Relaxed structures: P6/mmm AlB2(10-12) on Fm-3m TaN(100)

2 cells of AlB2(10-12) on 4 of TaN(100), with [10-1-1] along [011]; the film is strained by +3.8% and +1.4% in the plane and −0.8% along its normal. The learned potential PET-MAD placed the film on the substrate, for up to three pairs of terminations. DFT then relaxed up to 6 Å on each side of the interface, with the rest of the substrate held and the rest of the film rigid, and the same atoms of each slab alone.

The interface (16 Al, 32 B, 24 N and 24 Ta atoms), relaxed in r2SCAN+rVV10:
96
Lattice="6.2063 0 0 0 6.2063 0 0 0 38.4" pbc="T T F"
N 2.826 3.003 7.459
N 5.929 3.003 7.459
N 2.826 6.106 7.459
N 5.929 6.106 7.459
Ta 1.272 1.448 7.82
Ta 4.376 1.448 7.82
Ta 1.272 4.551 7.82
Ta 4.376 4.551 7.82
Ta 2.865 3.025 9.745
Ta 5.969 3.025 9.745
Ta 2.865 6.128 9.745
Ta 5.969 6.128 9.745
N 1.314 1.476 9.996
N 4.418 1.476 9.996
N 1.314 4.58 9.996
N 4.418 4.58 9.996
N 2.802 3.011 12
N 5.905 3.011 12
N 2.802 6.114 12
N 5.905 6.114 12
Ta 1.259 1.462 12.211
Ta 4.362 1.462 12.211
Ta 1.259 4.565 12.211
Ta 4.362 4.565 12.211
Ta 2.723 0.028 14.321
N 4.568 1.282 14.301
N 1.083 1.648 14.279
Ta 2.937 2.904 14.33
Ta 5.8 3.135 14.251
N 1.455 4.382 14.277
N 4.196 4.751 14.309
Ta 6.047 5.999 14.256
Ta 1.302 1.416 16.39
Ta 4.346 1.531 16.424
Ta 4.433 4.523 16.44
Ta 1.211 4.619 16.399
N 5.966 2.985 16.474
N 5.884 6.157 16.477
N 2.778 3.062 16.646
N 2.866 6.087 16.635
N 1.126 1.461 18.462
N 1.104 4.586 18.471
N 4.481 1.479 18.553
N 4.498 4.563 18.565
Ta 2.785 3.022 18.985
Ta 2.784 6.125 18.986
Ta 5.943 3.015 19.166
Ta 5.935 6.132 19.171
B 2.487 1.472 20.726
B 2.488 4.574 20.725
B 1.526 3.023 20.872
B 1.529 6.126 20.877
Al 3.995 3.024 21.455
Al 3.995 6.126 21.454
B 6.2 3.025 21.648
B 6.202 6.127 21.651
B 5.6 1.473 22.328
B 5.599 4.575 22.328
Al 1.615 1.472 22.673
Al 1.617 4.575 22.672
B 4.156 1.472 23.252
B 4.155 4.575 23.253
B 3.409 3.024 23.692
B 3.409 6.127 23.692
Al 5.765 3.023 24.085
Al 5.766 6.126 24.085
B 1.888 3.023 24.524
B 1.888 6.127 24.524
B 1.184 1.471 25.009
B 1.184 4.574 25.009
Al 3.563 1.476 25.469
Al 3.563 4.579 25.469
B 5.928 1.469 25.925
B 5.928 4.573 25.925
B 5.215 3.021 26.39
B 5.215 6.124 26.39
Al 1.381 3.027 26.836
Al 1.381 6.13 26.836
B 3.721 3.02 27.266
B 3.721 6.123 27.266
B 2.994 1.469 27.694
B 2.994 4.572 27.694
Al 5.414 1.473 28.155
Al 5.414 4.577 28.155
B 1.56 1.468 28.65
B 1.56 4.572 28.65
B 0.881 3.022 29.14
B 0.881 6.125 29.14
Al 3.285 3.021 29.64
Al 3.285 6.124 29.64
B 5.537 3.02 30.019
B 5.537 6.123 30.019
B 4.785 1.469 30.262
B 4.785 4.572 30.262
Al 0.814 1.474 30.9
Al 0.814 4.577 30.9

The strained slab of P6/mmm AlB2(10-12) alone (16 Al and 32 B atoms), relaxed in r2SCAN+rVV10:
48
Lattice="6.2063 0 0 0 6.2063 0 0 0 24" pbc="T T F"
B 2.487 1.502 6.902
B 2.486 4.605 6.902
B 1.708 3.053 7.196
B 1.709 6.156 7.195
Al 3.979 3.054 7.378
Al 3.979 6.157 7.378
B 0.11 3.053 8.014
B 0.112 6.156 8.014
B 5.602 1.501 8.504
B 5.601 4.605 8.504
Al 1.652 1.501 8.89
Al 1.652 4.605 8.89
B 4.157 1.501 9.463
B 4.156 4.604 9.463
B 3.417 3.052 9.89
B 3.418 6.156 9.889
Al 5.742 3.052 10.243
Al 5.742 6.156 10.243
B 1.934 3.052 10.761
B 1.934 6.155 10.76
B 1.2 1.5 11.212
B 1.2 4.603 11.212
Al 3.584 1.504 11.656
Al 3.584 4.607 11.656
B 5.949 1.498 12.113
B 5.949 4.601 12.113
B 5.236 3.049 12.577
B 5.236 6.152 12.577
Al 1.402 3.055 13.023
Al 1.402 6.158 13.023
B 3.741 3.048 13.454
B 3.741 6.152 13.454
B 3.014 1.497 13.882
B 3.014 4.6 13.882
Al 5.434 1.502 14.343
Al 5.434 4.605 14.343
B 1.581 1.497 14.838
B 1.581 4.6 14.838
B 0.901 3.05 15.328
B 0.901 6.153 15.328
Al 3.306 3.049 15.828
Al 3.306 6.152 15.828
B 5.557 3.048 16.206
B 5.557 6.151 16.206
B 4.806 1.497 16.45
B 4.806 4.6 16.45
Al 0.834 1.502 17.088
Al 0.834 4.606 17.088

The interface (16 Al, 32 B, 24 N and 24 Ta atoms), relaxed in r2SCAN+rVV10:
96
Lattice="6.2063 0 0 0 6.2063 0 0 0 38.4" pbc="T T F"
N 2.826 3.003 7.5
N 5.929 3.003 7.5
N 2.826 6.106 7.5
N 5.929 6.106 7.5
Ta 1.272 1.448 7.861
Ta 4.376 1.448 7.861
Ta 1.272 4.551 7.861
Ta 4.376 4.551 7.861
Ta 2.865 3.025 9.786
Ta 5.969 3.025 9.786
Ta 2.865 6.128 9.786
Ta 5.969 6.128 9.786
N 1.314 1.476 10.038
N 4.418 1.476 10.038
N 1.314 4.58 10.038
N 4.418 4.58 10.038
N 2.802 3.011 12.041
N 5.905 3.011 12.041
N 2.802 6.114 12.041
N 5.905 6.114 12.041
Ta 1.259 1.462 12.252
Ta 4.362 1.462 12.252
Ta 1.259 4.565 12.252
Ta 4.362 4.565 12.252
Ta 2.738 0.014 14.275
Ta 2.906 2.923 14.276
Ta 5.874 3.135 14.251
Ta 6.075 6.052 14.251
N 4.49 1.383 14.414
N 4.292 4.676 14.418
N 1.205 1.572 14.507
N 1.4 4.491 14.51
N 2.886 3.013 16.512
N 5.866 3.017 16.466
N 2.801 6.14 16.53
N 6.083 6.134 16.475
Ta 4.434 1.388 16.616
Ta 4.465 4.656 16.597
Ta 1.231 1.555 16.777
Ta 1.239 4.496 16.755
N 4.284 1.516 18.644
N 4.285 4.551 18.628
Ta 5.858 6.14 18.741
Ta 5.923 3.032 18.758
N 1.466 4.619 18.843
N 1.469 1.448 18.861
Ta 2.97 3.033 19.422
Ta 3.007 6.136 19.435
Al 0.837 1.472 20.806
Al 0.837 4.595 20.8
B 3.157 1.486 21.285
B 3.155 4.583 21.279
Al 4.878 3.03 21.546
Al 4.872 6.136 21.567
B 2.314 3.035 21.681
B 2.309 6.138 21.672
B 0.879 3.038 22.654
B 0.876 6.14 22.652
B 0.121 1.487 23.028
B 0.118 4.588 23.025
Al 2.636 1.488 23.47
Al 2.635 4.586 23.469
B 4.897 1.486 23.989
B 4.895 4.591 23.988
B 4.17 3.038 24.424
B 4.167 6.142 24.422
Al 0.303 3.039 24.834
Al 0.301 6.141 24.834
B 2.69 3.038 25.324
B 2.687 6.141 25.32
B 1.969 1.486 25.766
B 1.969 4.589 25.766
Al 4.329 1.491 26.226
Al 4.329 4.594 26.226
B 0.506 1.485 26.672
B 0.506 4.589 26.672
B 5.986 3.037 27.14
B 5.986 6.14 27.14
Al 2.157 3.042 27.602
Al 2.157 6.145 27.602
B 4.479 3.036 27.982
B 4.479 6.14 27.982
B 3.755 1.485 28.427
B 3.755 4.588 28.427
Al 0.086 1.488 28.936
Al 0.086 4.591 28.936
B 2.344 1.484 29.432
B 2.344 4.587 29.432
B 1.664 3.038 29.909
B 1.664 6.141 29.909
Al 4.045 3.042 30.279
Al 4.045 6.145 30.279
B 0.072 3.038 30.748
B 0.072 6.142 30.748
B 5.532 1.487 30.973
B 5.532 4.59 30.973

The strained slab of P6/mmm AlB2(10-12) alone (16 Al and 32 B atoms), relaxed in r2SCAN+rVV10:
48
Lattice="6.2063 0 0 0 6.2063 0 0 0 24" pbc="T T F"
Al 4.341 3.046 6.805
Al 4.344 6.148 6.814
Al 0.556 1.478 7.071
Al 0.556 4.614 7.071
B 2.858 1.493 7.237
B 2.857 4.598 7.237
B 2.281 3.045 7.782
B 2.285 6.149 7.787
B 0.894 3.045 8.825
B 0.899 6.148 8.835
B 0.145 1.494 9.24
B 0.145 4.597 9.24
Al 2.627 1.492 9.563
Al 2.626 4.598 9.563
B 4.857 1.493 10.119
B 4.857 4.597 10.119
B 4.134 3.045 10.56
B 4.134 6.149 10.562
Al 0.229 3.045 10.947
Al 0.23 6.148 10.947
B 2.645 3.044 11.453
B 2.647 6.147 11.456
B 1.915 1.492 11.886
B 1.915 4.595 11.886
Al 4.275 1.497 12.346
Al 4.275 4.6 12.346
B 0.452 1.492 12.793
B 0.452 4.595 12.793
B 5.932 3.043 13.261
B 5.932 6.146 13.261
Al 2.103 3.047 13.722
Al 2.103 6.151 13.722
B 4.426 3.042 14.103
B 4.426 6.146 14.103
B 3.702 1.491 14.547
B 3.702 4.594 14.547
Al 0.032 1.494 15.056
Al 0.032 4.598 15.056
B 2.291 1.49 15.553
B 2.291 4.593 15.553
B 1.61 3.044 16.029
B 1.61 6.147 16.029
Al 3.991 3.048 16.4
Al 3.991 6.151 16.4
B 0.018 3.045 16.868
B 0.018 6.148 16.868
B 5.478 1.493 17.093
B 5.478 4.596 17.093
